Relaxed surfaces of MnFe2Ge2 (Pmma)

Miller indices refer to the conventional cell with roughly a = 5.0 Å, b = 3.9 Å, c = 6.8 Å. A slab's termination, or an adsorbate's site, needn't be the most stable one. Unless it was free, the lattice is the bulk crystal's, which may come from another functional.

A (012) slab (16 Fe, 16 Ge and 8 Mn atoms, net moment 0.4 μB), relaxed in r2SCAN with the first 15 atoms held:
40
Lattice="5.1656 0 0 0 10.519 0 0 0 24.451" pbc="T T F"
Fe 3.874 8.158 10.525
Ge 1.291 8.256 10.463
Ge 3.874 5.766 10.802
Fe 0 3.684 11.474
Fe 2.583 3.684 11.474
Ge 1.291 1.623 12.128
Ge 3.874 9.822 12.323
Fe 1.291 9.745 12.409
Mn 0 7.476 12.71
Mn 2.583 7.476 12.71
Fe 3.874 5.081 13.117
Ge 1.291 5.179 13.055
Ge 3.874 2.689 13.393
Fe 0 0.607 14.065
Fe 2.583 0.607 14.065
Ge 3.874 5.409 7.143
Fe 1.291 5.453 7.228
Mn 0.01 3.191 7.599
Mn 2.573 3.191 7.599
Ge 1.291 0.862 7.789
Fe 3.874 0.716 7.924
Ge 3.874 8.887 8.218
Fe 2.601 6.771 8.88
Fe 5.148 6.771 8.88
Ge 1.291 4.742 9.566
Fe 1.291 2.317 9.823
Ge 3.874 2.347 9.775
Mn 0.005 0.037 10.081
Mn 2.577 0.037 10.081
Ge 1.291 9.119 14.764
Fe 1.291 6.72 14.924
Ge 3.874 6.681 14.924
Mn 0.011 4.399 15.365
Mn 2.572 4.399 15.365
Ge 1.291 2.155 15.649
Fe 3.874 1.917 15.687
Ge 3.874 10.031 16.023
Fe 0.032 7.924 16.584
Fe 2.55 7.924 16.584
Ge 1.291 5.862 17.243

A (201) slab (40 Fe, 40 Ge and 20 Mn atoms), relaxed in r2SCAN with the first 40 atoms held:
100
Lattice="8.0458 0 0 0 14.503 0 0 0 26.0525" pbc="T T F"
Fe 2.06 5.006 10.76
Fe 6.083 5.006 10.76
Fe 2.06 12.257 10.76
Fe 6.083 12.257 10.76
Ge 1.934 0.244 11.193
Ge 5.957 0.244 11.193
Fe 2.049 7.481 11.199
Fe 6.072 7.481 11.199
Ge 0.035 6.238 11.672
Ge 4.058 6.238 11.672
Mn 3.979 1.84 11.967
Mn 8.002 1.84 11.967
Mn 3.979 9.091 11.967
Mn 8.002 9.091 11.967
Ge 0.035 11.944 12.261
Ge 4.058 11.944 12.261
Ge 1.934 3.436 12.741
Ge 5.957 3.436 12.741
Fe 2.049 10.702 12.735
Fe 6.072 10.702 12.735
Fe 2.06 5.926 13.174
Fe 6.083 5.926 13.174
Fe 2.06 13.177 13.174
Fe 6.083 13.177 13.174
Fe 2.049 1.149 13.612
Fe 6.072 1.149 13.612
Ge 1.934 8.415 13.606
Ge 5.957 8.415 13.606
Ge 0.035 14.41 14.086
Ge 4.058 14.41 14.086
Mn 3.979 2.76 14.38
Mn 8.002 2.76 14.38
Mn 3.979 10.011 14.38
Mn 8.002 10.011 14.38
Ge 0.035 5.613 14.675
Ge 4.058 5.613 14.675
Fe 2.049 4.37 15.148
Fe 6.072 4.37 15.148
Ge 1.934 11.607 15.154
Ge 5.957 11.607 15.154
Mn 3.992 7.42 7.038
Mn 8.015 7.42 7.038
Mn 3.96 14.365 7.134
Mn 7.983 14.365 7.134
Ge 0.028 10.06 7.59
Ge 4.051 10.06 7.59
Ge 1.899 1.571 7.732
Ge 5.922 1.571 7.732
Fe 2.045 8.877 8.108
Fe 6.067 8.877 8.108
Fe 2.059 11.347 8.385
Fe 6.082 11.347 8.385
Fe 2.057 3.998 8.474
Fe 6.08 3.998 8.474
Ge 1.933 6.502 8.576
Ge 5.956 6.502 8.576
Fe 2.054 13.925 8.866
Fe 6.077 13.925 8.866
Ge 0.036 12.628 9.174
Ge 4.059 12.628 9.174
Mn 3.98 0.991 9.501
Mn 8.003 0.991 9.501
Mn 3.978 8.046 9.588
Mn 8.001 8.046 9.588
Ge 0.031 3.76 9.895
Ge 4.054 3.76 9.895
Fe 2.038 2.48 10.3
Fe 6.061 2.48 10.3
Ge 1.912 9.762 10.358
Ge 5.935 9.762 10.358
Fe 2.066 6.84 15.555
Fe 6.089 6.84 15.555
Fe 2.039 14.061 15.607
Fe 6.061 14.061 15.607
Ge 1.917 2.071 15.95
Ge 5.94 2.071 15.95
Fe 2.059 9.358 16
Fe 6.082 9.358 16
Ge 0.047 8.091 16.448
Ge 4.07 8.091 16.448
Mn 3.969 3.755 16.859
Mn 7.992 3.755 16.859
Mn 3.976 10.936 16.902
Mn 7.999 10.936 16.902
Ge 4.011 13.705 17.276
Ge 8.034 13.705 17.276
Fe 1.983 12.407 17.47
Fe 6.006 12.407 17.47
Ge 2.025 5.311 17.625
Ge 6.048 5.311 17.625
Fe 2.065 7.783 17.824
Fe 6.088 7.783 17.824
Fe 2.003 0.52 17.89
Fe 6.025 0.52 17.89
Fe 1.994 2.951 18.257
Fe 6.017 2.951 18.257
Ge 2.015 10.179 18.425
Ge 6.038 10.179 18.425
Ge 4.001 1.709 18.692
Ge 8.024 1.709 18.692

A (210) slab (24 Fe, 24 Ge and 12 Mn atoms), relaxed in r2SCAN with the first 20 atoms held:
60
Lattice="6.7759 0 0 0 9.5613 0 0 0 26.3015" pbc="T T F"
Ge 5.56 0.93 11.487
Fe 1.231 1.027 11.549
Mn 0 3.348 11.505
Ge 1.215 5.711 11.487
Fe 5.545 5.808 11.549
Mn 0 8.129 11.505
Fe 3.388 0.338 12.641
Ge 2.561 2.717 12.634
Fe 3.388 5.119 12.641
Ge 4.215 7.497 12.634
Mn 0 1.953 13.678
Ge 5.56 4.315 13.66
Fe 1.231 4.412 13.722
Mn 0 6.734 13.678
Ge 1.215 9.096 13.66
Fe 5.545 9.193 13.722
Ge 4.215 1.321 14.807
Fe 3.388 3.723 14.815
Ge 2.561 6.102 14.807
Fe 3.388 8.504 14.815
Mn 6.743 1.392 7.044
Mn 0.033 6.172 7.044
Ge 5.593 3.793 7.098
Ge 1.183 8.574 7.098
Fe 1.173 3.704 7.367
Fe 5.603 8.484 7.367
Ge 4.24 0.684 8.228
Ge 2.536 5.464 8.228
Fe 3.509 3.099 8.272
Fe 3.267 7.88 8.272
Ge 1.302 2.272 9.27
Mn 6.764 4.778 9.349
Ge 5.475 7.053 9.27
Mn 0.011 9.558 9.349
Fe 5.602 2.439 9.391
Fe 1.174 7.22 9.391
Fe 3.431 1.719 10.465
Ge 4.223 4.103 10.47
Fe 3.345 6.5 10.465
Ge 2.553 8.883 10.47
Ge 1.243 2.918 15.821
Ge 5.532 7.699 15.821
Mn 6.772 0.548 15.885
Fe 5.59 2.998 15.903
Mn 0.004 5.329 15.885
Fe 1.186 7.779 15.903
Fe 3.437 2.3 16.947
Fe 3.339 7.08 16.947
Ge 4.281 4.684 17.021
Ge 2.495 9.465 17.021
Fe 1.274 1.734 17.995
Fe 5.501 6.515 17.995
Ge 5.63 1.553 18.092
Ge 1.146 6.334 18.092
Mn 6.774 3.98 18.22
Mn 0.002 8.76 18.22
Fe 3.415 0.991 19.019
Fe 3.361 5.772 19.019
Ge 2.645 3.39 19.122
Ge 4.13 8.171 19.122
